Relaxed structures from a DFT study of the reaction Sn* + TiCl4(g) → [1 Ti in Sn's place]* + SnCl4(g) at a top Sn atom (originally bonded to 5 O) on bare rutile SnO2(110)

They can include metastable forms and reference structures, such as a clean host or a free molecule. Learned potentials proposed many of the starting structures, and made any amorphous part.

A slab (O96Sn47Ti), relaxed in r2SCAN+rVV10 with the first 72 atoms held:
144
Lattice="11.7086 0 0 4.0184 10.9974 0 0 0 32.5" pbc="T T F"
O 7.163 0.916 6
O 9.784 2.749 6
O 12.405 4.582 6
O 3.318 6.415 6
O 5.939 8.248 6
O 8.56 10.081 6
Sn 5.852 0 7.164
Sn 8.473 1.833 7.164
Sn 11.095 3.666 7.164
Sn 13.716 5.498 7.164
Sn 4.628 7.331 7.164
Sn 7.25 9.164 7.164
O 9.682 0.104 7.285
O 4.644 1.728 7.286
O 12.303 1.937 7.285
O 7.265 3.561 7.286
O 3.216 3.77 7.285
O 9.886 5.394 7.286
O 5.837 5.603 7.285
O 12.507 7.226 7.286
O 8.458 7.436 7.285
O 3.42 9.059 7.286
O 11.079 9.269 7.285
O 6.041 10.892 7.286
Sn 11.706 0 7.57
Sn 2.619 1.833 7.57
Sn 5.24 3.666 7.57
Sn 7.861 5.498 7.57
Sn 10.482 7.331 7.57
Sn 13.104 9.164 7.57
O 7.163 0.916 8.616
O 9.784 2.749 8.616
O 12.405 4.582 8.616
O 3.318 6.415 8.616
O 5.939 8.248 8.616
O 8.56 10.08 8.616
O 11.706 0 9.556
O 2.619 1.833 9.556
O 5.24 3.666 9.556
O 7.861 5.499 9.556
O 10.482 7.332 9.556
O 13.103 9.165 9.556
Sn 7.163 0.916 10.634
Sn 9.784 2.749 10.634
Sn 12.405 4.582 10.634
Sn 3.317 6.415 10.634
Sn 5.939 8.248 10.634
Sn 8.56 10.081 10.634
O 9.226 0.756 10.745
O 5.099 1.077 10.744
O 11.847 2.589 10.745
O 7.72 2.91 10.744
O 2.76 4.421 10.745
O 10.341 4.743 10.744
O 5.381 6.254 10.745
O 12.962 6.576 10.744
O 8.002 8.087 10.745
O 3.875 8.409 10.744
O 10.623 9.92 10.745
O 6.496 10.242 10.744
Sn 1.308 0.916 10.898
Sn 3.929 2.749 10.898
Sn 6.551 4.582 10.898
Sn 9.172 6.415 10.898
Sn 11.793 8.248 10.898
Sn 14.414 10.081 10.898
O 11.706 0 12.166
O 2.619 1.833 12.166
O 5.24 3.666 12.166
O 7.861 5.498 12.166
O 10.482 7.331 12.166
O 13.104 9.164 12.166
O 7.161 0.916 12.718
O 9.778 2.746 12.715
O 12.405 4.582 12.736
O 3.323 6.419 12.715
O 5.94 8.249 12.718
O 8.56 10.081 12.719
Sn 5.851 0 13.99
Sn 8.468 1.83 13.99
Sn 11.083 3.658 13.98
Sn 2.018 5.507 13.98
Sn 4.633 7.335 13.99
Sn 7.25 9.165 13.99
O 9.642 0.161 14.136
O 4.684 1.676 14.13
O 12.265 2.005 14.145
O 7.304 3.505 14.137
O 3.165 3.829 14.145
O 9.936 5.336 14.145
O 5.797 5.66 14.136
O 12.545 7.16 14.146
O 8.417 7.489 14.13
O 3.459 9.004 14.137
O 11.043 9.325 14.13
O 6.076 10.837 14.131
Sn 2.623 1.827 14.249
Sn 7.862 5.497 14.25
Sn 10.478 7.338 14.248
Sn 13.105 9.163 14.25
Sn 11.705 0.002 14.25
Sn 5.239 3.668 14.25
O 7.163 0.917 15.328
O 9.786 2.751 15.325
O 3.315 6.413 15.325
O 5.938 8.248 15.328
O 8.56 10.081 15.33
O 12.404 4.583 15.388
O 11.704 0.006 16.262
O 2.632 1.814 16.258
O 5.235 3.67 16.262
O 7.866 5.496 16.262
O 10.469 7.35 16.257
O 13.104 9.159 16.262
Ti 12.402 4.587 17.193
Sn 7.171 0.923 17.316
Sn 9.82 2.772 17.312
Sn 3.284 6.389 17.312
Sn 5.93 8.242 17.316
Sn 8.559 10.082 17.321
O 11.859 2.719 17.543
O 2.634 4.455 17.543
O 10.468 4.709 17.541
O 12.951 6.445 17.541
O 9.203 0.824 17.588
O 5.143 1.03 17.59
O 7.779 2.865 17.587
O 5.325 6.3 17.588
O 7.958 8.136 17.591
O 3.897 8.338 17.587
O 10.593 9.979 17.592
O 6.525 10.184 17.591
Sn 1.304 0.938 17.712
Sn 3.911 2.761 17.712
Sn 6.551 4.582 17.714
Sn 9.189 6.405 17.711
Sn 11.797 8.228 17.711
Sn 14.414 10.08 17.714
O 11.697 0.022 18.872
O 2.639 1.804 18.882
O 5.223 3.682 18.873
O 7.881 5.482 18.873
O 10.463 7.359 18.881
O 13.113 9.141 18.872
